Relaxed surfaces of In9SnTe6 (I4/m)

Miller indices refer to the conventional cell with roughly a = 8.8 Å, c = 13.0 Å. A slab's termination, or an adsorbate's site, needn't be the most stable one. Unless it was free, the lattice is the bulk crystal's, which may come from another functional.

A (101) slab (36 In, 4 Sn and 24 Te atoms), relaxed in r2SCAN+rVV10:
64
Lattice="8.7988 0 0 -0.0785 15.1944 0 0 0 28.6865" pbc="T T F"
In 3.804 11.75 7.131
In 8.223 4.06 7.287
In 8.56 0.069 7.533
Te 2.045 5.4 8.518
Te 6.447 12.943 8.471
In 4.856 0.615 8.73
In 0.501 8.253 8.742
Te 2.212 13.862 8.885
Te 6.726 6.223 8.986
Te 3.626 9.757 9.623
In 6.819 10.072 9.706
In 2.617 2.683 9.792
Te 8.164 2.207 9.856
In 0.931 11.28 10.428
In 5.52 3.656 10.454
In 3.962 6.652 10.584
Sn 4.375 12.571 10.735
Sn 0.111 5.259 10.821
In 7.821 13.904 11.182
In 2.027 0.091 11.727
Te 5.195 0.325 11.908
Te 0.738 8.125 11.991
In 6.463 8.008 12.309
Te 6.584 11.369 12.61
Te 2.311 3.716 12.655
In 3.519 9.408 12.881
In 8.399 2.059 12.987
Te 2.117 12.262 13.134
Te 6.491 4.574 13.226
In 3.811 6.187 13.926
In 4.465 2.313 14.206
In 4.805 13.501 14.346
In 8.354 14.295 14.34
In -0.026 10.289 14.481
In 0.627 6.415 14.761
Te 6.747 8.028 15.461
Te 2.321 0.34 15.552
In 4.838 10.543 15.7
In 0.92 3.194 15.805
Te 2.127 8.886 16.031
Te 6.653 1.233 16.076
In 6.774 4.594 16.378
Te 3.7 4.477 16.696
Te 8.042 12.277 16.778
In 2.412 12.511 16.959
In 5.338 13.892 17.505
Sn 4.327 7.343 17.865
Sn 0.064 0.031 17.952
In 0.476 5.95 18.103
In 7.718 8.946 18.232
In 3.508 1.322 18.259
Te 5.073 10.395 18.83
In 1.822 9.919 18.895
In 6.418 2.53 18.981
Te 0.812 2.845 19.063
Te 6.512 6.379 19.7
Te 2.149 13.935 19.802
In 3.938 4.348 19.944
In 8.382 11.987 19.956
Te 2.394 7.202 20.168
Te 6.712 14.853 20.215
In 4.677 12.533 21.154
In 5.014 8.542 21.399
In 0.634 0.852 21.556

A (101) slab (18 In, 2 Sn and 12 Te atoms), relaxed in r2SCAN+rVV10 with the first 12 atoms held:
32
Lattice="8.7595 0 0 -4.3797 7.6313 0 0 0 27.4991" pbc="T T F"
Te 4.38 5.043 11.314
In -1.496 3.62 11.6
Te 5.772 0.851 11.914
In 0 0 13.129
In 3.33 2.568 13.101
In 1.05 5.063 13.156
Te -1.392 6.78 14.343
In 5.876 4.011 14.657
Te 0 2.589 14.943
In 5.43 0.851 15.552
Te 2.897 5.917 15.575
In 2.884 2.806 16.377
Te 3.007 4.238 7.31
In 1.491 1.438 7.57
Te 4.457 0.088 7.783
Te -1.491 3.328 8.579
In 5.18 6.031 8.555
In 7.183 0.345 9.209
Sn 4.435 2.604 9.284
In 1.515 4.825 9.827
In -0.952 6.76 10.434
Te 1.503 1.744 10.783
In -3.161 7.463 16.626
Sn -0.008 5.161 16.76
In 7.591 1.802 17.769
Te 5.904 4.373 17.91
Te 4.418 0.033 18.718
In 2.946 6.258 18.781
Te 1.338 3.399 19.152
In 1.379 0.273 19.699
In 4.357 2.827 20.213
In -1.071 5.196 20.426

A (001) slab (18 In, 2 Sn and 12 Te atoms), relaxed in r2SCAN+rVV10:
32
Lattice="8.7595 0 0 0 8.7595 0 0 0 26.7658" pbc="T T F"
Te 0 0 7.244
In 5.793 0.989 8.159
In 0.989 2.966 8.159
In 7.771 5.793 8.159
In 2.966 7.771 8.159
Sn 0 0 10.145
In 4.38 4.38 10.124
Te 2.842 1.401 10.284
Te 7.359 2.842 10.284
Te 1.401 5.918 10.284
Te 5.918 7.359 10.284
In 5.976 0.947 12.409
In 0.947 2.784 12.409
In 7.812 5.976 12.409
In 2.784 7.812 12.409
Te 4.38 4.38 13.222
Te 0 0 13.544
In 3.432 1.596 14.357
In 7.163 3.432 14.357
In 1.596 5.327 14.357
In 5.327 7.163 14.357
Te 5.781 1.538 16.482
Te 1.538 2.979 16.482
Te 7.221 5.781 16.482
Te 2.979 7.221 16.482
In 0 0 16.642
Sn 4.38 4.38 16.62
In 3.391 1.413 18.606
In 7.346 3.391 18.606
In 1.413 5.368 18.606
In 5.368 7.346 18.606
Te 4.38 4.38 19.522

A (112) slab (27 In, 3 Sn and 18 Te atoms), relaxed in r2SCAN+rVV10:
48
Lattice="8.7988 0 0 0 12.3878 0 0 0 30.0286" pbc="T T F"
In 4.914 1.165 7.193
In 3.868 9.445 8.339
Te 2.328 12.254 8.505
Te 6.513 11.193 8.642
Te 5.198 2.906 9.851
In 1.942 2.689 10.081
In 7.829 1.265 10.273
Sn 4.482 12.333 10.535
In 4.362 6.152 10.643
In 1.085 11.138 11.116
In 7.025 9.803 11.32
In 0.665 7.66 11.526
Te 3.648 9.353 11.49
In 8.348 3.427 12.588
Te 6.728 6.138 12.729
Te 2.183 1.024 12.848
Te 6.703 0.04 12.948
Te 2.245 5.151 12.905
In 4.904 2.787 12.972
In 3.961 11.097 14.073
In 6.44 8.882 14.342
Te 0.813 9.264 14.339
In 3.512 7.474 14.64
In 0.078 0 15.014
Sn 0.078 6.194 15.014
In 5.443 4.914 15.389
Te 8.143 3.124 15.69
In 2.516 3.505 15.686
In 4.994 1.291 15.956
Te 6.71 7.237 17.124
In 4.052 9.601 17.056
Te 2.253 12.348 17.081
Te 6.773 11.364 17.181
Te 2.228 6.25 17.299
In 0.607 8.96 17.441
Te 5.307 3.035 18.538
In 8.291 4.728 18.502
In 1.931 2.585 18.709
In 7.871 1.25 18.913
In 4.594 6.236 19.385
Sn 4.474 0.055 19.493
In 1.127 11.122 19.756
In 7.014 9.699 19.947
Te 3.758 9.482 20.177
Te 2.443 1.195 21.387
Te 6.627 0.133 21.524
In 5.088 2.942 21.689
In 4.042 11.223 22.835

A (100) slab (27 In, 3 Sn and 18 Te atoms), relaxed in r2SCAN+rVV10:
48
Lattice="8.7595 0 0 0 12.4988 0 0 0 28.8926" pbc="T T F"
In 0.992 4.118 7.138
In 0.992 8.381 7.138
Te 7.375 6.249 7.203
Te 2.797 6.249 8.724
In 5.642 4.211 8.956
In 5.642 8.288 8.956
Sn 8.62 6.249 9.881
Te 8.699 3.144 9.97
Te 8.699 9.355 9.97
In 0.097 0 10.349
In 2.716 4.199 11.103
In 2.716 8.299 11.103
Te 5.787 6.249 11.45
Te 2.986 0 11.587
In 5.242 2.237 11.553
In 5.242 10.261 11.553
In 7.707 4.185 12.873
In 7.707 8.314 12.873
Te 7.225 0 13.035
Te 1.409 6.249 13.031
In 1.481 2.112 13.466
In 1.481 10.386 13.466
Sn 4.38 0 14.446
Te 4.38 3.106 14.446
In 4.38 6.249 14.446
Te 4.38 9.393 14.446
In 7.278 2.112 15.427
In 7.278 10.386 15.427
Te 1.535 0 15.858
Te 7.35 6.249 15.861
In 1.052 4.185 16.02
In 1.052 8.314 16.02
Te 5.774 0 17.306
In 3.517 2.237 17.339
In 3.517 10.261 17.339
Te 2.973 6.249 17.443
In 6.043 4.199 17.789
In 6.043 8.299 17.789
In 8.663 0 18.543
Te 0.061 3.144 18.923
Te 0.061 9.355 18.923
Sn 0.14 6.249 19.011
In 3.117 4.211 19.937
In 3.117 8.288 19.937
Te 5.963 6.249 20.168
Te 1.385 6.249 21.69
In 7.767 4.118 21.755
In 7.767 8.381 21.755

A (103) slab (27 In, 3 Sn and 18 Te atoms), relaxed in r2SCAN+rVV10 with the first 23 atoms held:
48
Lattice="8.7595 0 0 -4.3797 14.5497 0 0 0 28.1119" pbc="T T F"
Te 1.392 0.068 11.538
In 5.876 4.529 11.728
In 1.496 9.375 11.72
In 0 13.279 12.175
In 2.884 2.632 12.63
In -1.496 7.479 12.622
Te 2.988 11.939 12.812
Te 0 4.011 13.082
In 7.709 0.977 13.417
In 3.33 5.823 13.409
Te -1.483 10.581 13.458
Sn 4.38 9.324 14.056
In 5.43 3.121 14.695
Te 1.483 8.066 14.654
In -3.33 12.824 14.702
Te 4.38 0.087 15.029
Te 5.772 6.708 15.3
In 1.496 1.465 15.482
In 1.496 11.169 15.49
In 0 5.368 15.937
In -1.496 9.272 16.392
In 2.884 14.118 16.384
Te 2.988 4.029 16.574
In 1.049 4.242 7.137
Te 0.03 1.302 7.544
In 5.831 2.546 7.916
In 4.433 6.39 8.478
In 2.989 0.802 8.832
Te -1.409 5.181 9.037
Te 2.9 3.878 9.745
In 3.424 13.551 9.651
Sn -0.034 2.574 10.208
In 5.423 11.053 10.848
Te 5.92 1.35 10.886
In 0.921 6.135 11.017
Te 4.419 8.012 11.121
Te 4.348 10.568 16.796
In -0.955 12.517 17.089
Te 7.263 2.733 17.161
In 3.362 7.574 17.233
Sn 4.383 1.457 17.93
Te 1.547 0.266 18.339
In 5.362 5.061 18.433
Te 1.331 13.529 19.024
In 1.409 3.299 19.259
In 7.378 1.518 20.094
Te 4.366 2.82 20.522
In -1.043 14.419 20.976

A (211) slab (27 In, 3 Sn and 18 Te atoms), relaxed in r2SCAN+rVV10 with the first 21 atoms held:
48
Lattice="8.7988 0 0 -4.2817 14.5789 0 0 0 27.9488" pbc="T T F"
In 5.358 2.539 11.625
In 3.947 13.865 11.739
In 4.439 6.614 12.105
In 0.648 13.942 12.472
In 3.519 10.689 12.586
In -0.476 5.199 12.874
In 2.395 1.946 12.987
Te -2.115 8.628 13.051
Te 8.05 2.027 13.303
Te -2.056 12.998 13.927
Te 2.213 8.195 14.022
Sn 0.078 10.596 13.974
Te 5.187 4.587 14.646
Te 2.272 12.564 14.898
In 2.043 4.668 14.961
In 4.914 1.415 15.075
In 5.437 10.504 15.363
In -0.492 7.251 15.477
In 0 0 15.843
In 5.009 7.328 16.21
In -0.92 4.075 16.324
Te 0.827 3.119 7.296
In 6.208 3.193 7.601
In -3.701 14.565 7.594
In 0.047 13.169 8.561
In 0.564 6.057 8.753
In 3.376 2.751 8.906
Te 6.692 0.527 9.21
Sn -0.009 2.692 10.114
Te 6.689 4.986 10.182
Te 2.224 0.229 10.346
Te 0.876 11.162 10.897
Te 2.228 4.637 11.062
In -2.372 11.363 11.197
In 0.45 8.045 11.355
In -0.304 13.121 16.552
Te 2.208 1.955 16.786
In 2.507 9.77 16.777
Te -0.706 10.087 16.917
Te 2.295 6.341 17.588
Te 6.574 1.592 17.677
Sn 4.453 4.003 17.815
Te 6.554 5.965 18.628
In 1.086 3.847 18.989
In 3.881 0.536 19.072
In 7.032 3.35 20.275
In 3.943 6.565 20.332
Te 3.637 3.422 20.609

A (213) slab (36 In, 4 Sn and 24 Te atoms), relaxed in r2SCAN+rVV10 with the first 33 atoms held:
64
Lattice="8.7988 0 0 4.3602 19.0954 0 0 0 29.0092" pbc="T T F"
In 4.439 5.014 11.651
Te 10.992 17.581 12.339
Te 6.664 18.621 12.565
In 9.353 6.055 12.878
In 7.879 12.419 12.884
In 8.307 1.844 12.965
In 6.834 8.208 12.971
Te 5.187 14.166 13.041
Te 3.69 7.916 13.114
Sn 4.439 11.041 13.078
In 5.009 1.143 13.19
In 10.842 13.874 13.185
In 9.797 9.663 13.272
In 8.323 16.027 13.277
Te 2.213 3.461 13.591
Te 6.684 4.501 13.816
In 4.439 17.068 14.505
Te 6.632 10.54 15.193
Te 11.103 11.58 15.419
In 3.519 5.378 15.738
In 9.353 18.11 15.732
In 2.474 1.167 15.825
In 8.307 13.899 15.819
Sn 8.877 4 15.932
Te 9.626 7.125 15.895
Te 8.128 0.875 15.968
In 6.482 6.833 16.039
In 5.009 13.197 16.044
In 5.437 2.622 16.125
In 3.963 8.986 16.131
Te 11.012 15.516 16.444
Te 6.684 16.556 16.67
In 8.877 10.028 17.359
In 4.86 0.97 7.109
In 8.198 15.831 7.267
Te 10.853 17.444 7.957
Te 6.651 18.475 8.092
In 8.619 12.1 8.987
In 4.858 13.199 9.986
In 7.829 0.322 10.116
Te 5.189 2.01 10.128
In 3.815 8.836 10.074
Sn 8.819 18.124 10.077
In 11.28 15.386 10.201
In 1.945 1.781 10.334
Te 8.031 14.934 10.337
In 5.405 16.755 10.419
Te 6.512 10.478 10.794
Te 11.03 11.45 10.882
Te 2.263 3.551 18.003
Te 6.816 4.556 18.13
In 12.232 17.446 18.555
Te 5.29 0.054 18.655
In 11.361 13.264 18.688
Te 8.129 13.023 18.818
In 6.347 18.767 18.803
In 9.493 6.103 18.903
In 5.481 14.736 18.896
Sn 8.862 16.088 18.906
In 8.424 1.936 18.998
Te 11.029 15.64 20.868
Te 6.821 16.683 21.036
In 9.491 18.293 21.724
In 8.454 14.052 21.839

A (301) slab (36 In, 4 Sn and 24 Te atoms), relaxed in r2SCAN+rVV10 with the first 37 atoms held:
64
Lattice="8.7595 0 0 -4.3797 19.2529 0 0 0 29.4355" pbc="T T F"
Te 5.863 5.769 11.809
In -2.884 16.463 11.799
In 0 12.171 11.874
Te 2.897 18.573 11.94
In 2.884 7.879 11.95
Te 0 15.249 12.594
In 1.496 1.275 12.748
In 7.709 3.397 12.786
In 5.43 9.798 12.857
Te 1.392 5.427 13.273
Te 2.988 11.834 13.319
Sn 0 18.257 13.296
In -1.05 7.462 13.736
In 5.43 13.863 13.806
In 2.884 15.985 13.844
Te 4.38 2.011 13.999
In 1.496 9.381 14.642
In 4.38 5.089 14.718
Te -2.897 17.94 14.652
In 7.263 0.797 14.794
Te -1.483 11.491 14.784
Te 4.38 8.167 15.437
In 1.496 13.446 15.592
In -1.05 15.568 15.629
In 1.05 2.716 15.7
Sn 4.38 11.175 16.139
Te 1.392 17.598 16.117
Te 7.367 4.752 16.162
In 3.33 0.38 16.579
In 1.05 6.782 16.65
In -1.496 8.903 16.687
Te 4.38 14.182 16.842
In 5.876 2.299 17.485
Te 1.483 10.858 17.495
Te 2.897 4.41 17.627
In -1.496 12.968 17.637
In 4.38 17.26 17.561
In 1.002 4.592 7.163
Te -1.346 6.683 7.691
In 1.052 8.727 8.06
In 5.718 4.316 8.937
Te 2.847 6.301 9.162
In -4.275 19.166 9.232
Te -0.017 2.964 9.683
In 5.744 8.342 9.861
In 1.08 16.814 10.023
Sn -0.07 6.128 10.332
Te -1.306 18.914 10.493
In 5.241 1.86 11.019
In 2.709 3.818 10.981
Te 0.016 9.073 11.013
Te 0 1.06 18.331
In 5.964 6.349 18.441
In 3.436 8.446 18.387
Te 5.679 10.518 18.859
Sn 0.049 4.114 19.101
In 3.32 12.557 19.405
In 3.003 1.837 19.558
Te 0.008 7.089 19.684
Te 5.908 3.812 20.24
In 2.964 5.937 20.448
In 7.731 1.39 21.299
Te 1.342 3.465 21.704
In -1.014 5.554 22.234

A (123) slab (36 In, 4 Sn and 24 Te atoms), relaxed in r2SCAN+rVV10 with the first 45 atoms held:
64
Lattice="8.7988 0 0 -4.3602 19.0954 0 0 0 30.2039" pbc="T T F"
In 5.437 6.909 11.612
Te 2.324 14.594 11.56
Te -2.147 13.564 11.824
In 2.474 5.474 11.996
In 3.947 11.838 11.99
In 0.078 2.027 12.248
Te -3.533 17.872 12.241
Te -0.67 5.277 12.255
In 0.648 11.312 12.506
In 2.122 17.675 12.5
Te -2.056 9.586 12.672
In 4.993 3.508 12.878
Te 2.272 8.555 12.937
In -0.841 16.24 12.884
Sn 4.517 15.095 13.675
Te 2.324 2.54 14.413
In -0.397 7.586 14.472
In 1.076 13.95 14.466
Te 6.652 1.509 14.678
In -1.887 12.515 14.85
In -0.413 18.878 14.844
Te 5.266 5.818 15.095
In 4.517 9.068 15.102
Te 3.768 12.318 15.109
In 2.122 5.621 15.354
In -3.712 18.353 15.36
Te 2.382 16.626 15.526
In -0.841 4.185 15.738
In 0.632 10.549 15.732
Te -2.088 15.596 15.79
Sn 4.517 3.041 16.529
In 1.076 1.896 17.32
Te -2.037 9.58 17.267
In 4.042 14.627 17.326
Te 2.292 8.55 17.532
In 6.912 0.46 17.704
In -0.413 6.824 17.698
Te 0.906 12.858 17.949
Te 3.768 0.264 17.963
In 0.157 16.109 17.956
In 5.087 6.298 18.214
In -2.238 12.662 18.208
Te 2.382 4.572 18.38
Te 6.711 3.541 18.644
In 3.598 11.226 18.592
In 0.494 8.464 7.163
Te 6.727 7.484 8.729
In -0.531 4.731 9.124
Te 2.127 6.497 9.067
Te 0.831 10.775 9.414
In 0.055 13.85 9.491
In 6.347 10.55 9.666
In 4.927 15.598 10.013
In 3.45 9.192 10.133
Sn 0.068 7.967 10.725
Sn 0.131 10.116 19.512
In 5.569 8.924 20.06
In 4.152 2.594 20.176
In 2.644 7.518 20.5
Te -0.584 7.46 20.769
Te -1.914 11.659 21.11
In 0.748 13.419 21.066
Te 2.291 10.682 21.433
In -0.279 9.693 23.026

A (114) slab (36 In, 4 Sn and 24 Te atoms), relaxed in r2SCAN+rVV10 with the first 36 atoms held:
64
Lattice="12.3878 0 0 6.1939 13.8749 0 0 0 28.9424" pbc="T T F"
In 2.782 4.912 11.566
Te 11.324 0.107 11.652
Te 13.452 13.867 11.71
In 9.606 9.062 11.797
In 13.684 7.736 12.466
Te 9.355 12.109 12.597
In 9.606 2.597 12.734
In 4.897 7.173 12.75
Te 12.388 4.206 13.044
Te 6.194 4.239 13.109
In 6.194 11.16 13.076
Sn 12.388 11.16 13.076
In 1.296 1.271 13.403
In 8.975 5.847 13.419
Te 15.42 10.21 13.555
In 4.897 0.708 13.687
Te 11.324 8.452 14.442
In 15.169 13.257 14.356
Te 7.258 8.337 14.5
In 3.412 3.532 14.586
In 7.49 2.206 15.255
Te 3.161 6.579 15.387
In 11.091 1.643 15.539
In 9.606 10.942 15.524
Te 12.388 12.551 15.834
Sn 6.194 5.63 15.866
In 12.388 5.63 15.866
Te 6.194 12.583 15.899
In 2.782 0.317 16.208
In 13.684 9.616 16.193
Te 9.227 4.68 16.345
In 4.897 9.053 16.477
In 8.975 7.727 17.146
Te 5.13 2.922 17.232
Te 13.452 2.807 17.29
In 15.8 11.877 17.376
In 11.221 4.155 7.103
Te 12.508 1.308 7.602
In 2.892 2.87 7.881
In 9.669 0.511 8.985
Te 13.539 5.304 8.967
In 7.631 13.163 9.747
Te 9.474 3.618 9.787
In 11 12.654 9.929
Sn 12.425 2.754 10.174
In 6.264 2.749 10.367
Te 12.4 9.832 10.373
In 15.188 11.385 10.544
Te 3.054 1.799 10.882
In 11.121 6.142 10.932
In 7.461 10.647 18.011
Te 9.334 1.116 18.06
In 3.394 5.404 18.398
In 6.124 0.165 18.576
Te 6.182 6.957 18.57
Sn 12.351 0.16 18.768
In 7.581 4.135 19.013
In 10.951 3.626 19.195
Te 9.108 13.171 19.155
In 2.719 2.404 19.957
Te 17.431 11.485 19.975
In 9.496 0.044 21.061
Te 12.267 1.606 21.34
In 7.36 12.635 21.84
